Relaxed point defects in Pt2In3 (P-3m1)

Each is one defect in a periodic cell, named by the atoms that it adds and removes. Nearby atoms may have rearranged, and its site needn't be the most stable one. Unless it was free, the lattice is the bulk crystal's, which may come from another functional.

One Pt vacancy (In42Pt27), relaxed in r2SCAN:
69
Lattice="-2.2858 3.9592 11.1569 2.2858 11.8776 0 -6.8575 3.9592 -11.1569" pbc="T T T"
Pt -4.573 13.176 -9.277
In -4.573 7.917 -8.281
In -4.57 15.843 -8.338
In -4.58 5.272 -6.489
In -6.87 9.228 -6.495
In -4.576 13.202 -6.485
Pt -4.579 7.922 -5.579
Pt -2.289 11.875 -5.572
Pt -4.563 15.835 -5.598
In -6.866 6.602 -4.669
In -2.283 6.604 -4.676
In -4.576 10.56 -4.658
In -2.277 14.515 -4.664
In -2.289 3.955 -2.879
In -4.583 7.912 -2.878
In -6.866 11.896 -2.873
In -2.303 11.861 -2.867
In -4.557 15.831 -2.882
Pt -6.841 6.583 -1.863
Pt -2.283 6.595 -1.881
Pt -4.617 10.546 -1.854
Pt -0.018 10.551 -1.871
Pt -2.258 14.485 -1.856
Pt -6.841 14.558 -1.853
In -4.563 5.263 -1.021
In 0.015 5.292 -1.019
In -6.935 9.195 -1.002
In -2.3 9.241 -1.024
In -4.568 13.195 -1.003
In 0.081 13.158 -1.004
In -6.858 17.248 -0.998
Pt -2.266 3.943 0.002
Pt -4.602 7.913 -0.009
Pt 0.006 7.944 -0.005
Pt -6.864 11.852 0.005
Pt -2.256 11.883 0.009
Pt -4.592 15.853 -0.002
In 0 2.548 0.998
In -6.938 6.638 1.004
In -2.29 6.6 1.003
In -4.557 10.555 1.024
In 0.078 10.601 1.002
In -6.873 14.504 1.019
In -2.295 14.533 1.021
Pt -0.017 5.238 1.853
Pt -4.599 5.311 1.856
Pt -6.84 9.245 1.871
Pt -2.24 9.25 1.854
Pt -4.575 13.201 1.881
Pt -0.016 13.213 1.863
In -2.301 3.965 2.882
In -4.554 7.935 2.867
In 0.008 7.9 2.873
In -2.275 11.884 2.878
In -4.569 15.841 2.879
In -4.581 5.281 4.664
In -2.281 9.236 4.658
In -4.575 13.192 4.676
In 0.008 13.194 4.669
Pt -2.295 3.961 5.598
Pt -4.568 7.921 5.572
Pt 0 7.918 5.578
Pt -2.279 11.874 5.579
In -2.281 6.594 6.485
In 0.013 10.568 6.495
In -2.278 14.524 6.489
In -2.287 3.953 8.338
In -2.284 11.879 8.281
Pt -2.285 6.62 9.277
